Relaxed crystal structures

AlPO4 (P6222), relaxed in r2SCAN:
{"group": "P6_222", "cell": {"a": 5.122, "c": 11.27}, "sites": [["Al", "3c", 0.5, 0, 0], ["P", "3d", 0.5, 0, 0.5], ["O", "12k", 0.1939, 0.4203, 0.2441]]}

GaPO4 (P6222), relaxed in r2SCAN:
{"group": "P6_222", "cell": {"a": 5.213, "c": 11.518}, "sites": [["Ga", "3c", 0.5, 0, 0], ["P", "3d", 0.5, 0, 0.5], ["O", "12k", 0.1868, 0.4152, 0.242]]}

InPO4 (P6222), relaxed in r2SCAN:
{"group": "P6_222", "cell": {"a": 5.509, "c": 12.445}, "sites": [["In", "3c", 0.5, 0, 0], ["P", "3d", 0.5, 0, 0.5], ["O", "12k", 0.1782, 0.421, 0.2365]]}

AlAsO4 (P6222), relaxed in r2SCAN:
{"group": "P6_222", "cell": {"a": 5.328, "c": 11.662}, "sites": [["Al", "3c", 0.5, 0, 0], ["As", "3d", 0.5, 0, 0.5], ["O", "12k", 0.1996, 0.411, 0.2483]]}

GaAsO4 (P6222), relaxed in r2SCAN:
{"group": "P6_222", "cell": {"a": 5.413, "c": 11.887}, "sites": [["Ga", "3c", 0.5, 0, 0], ["As", "3d", 0.5, 0, 0.5], ["O", "12k", 0.1902, 0.4019, 0.2464]]}

GeO2 (P6222), relaxed in r2SCAN:
{"group": "P6_222", "cell": {"a": 5.369, "c": 5.888}, "sites": [["Ge", "3c", 0.5, 0, 0], ["O", "6j", 0.1993, 0.3986, 0.5]]}
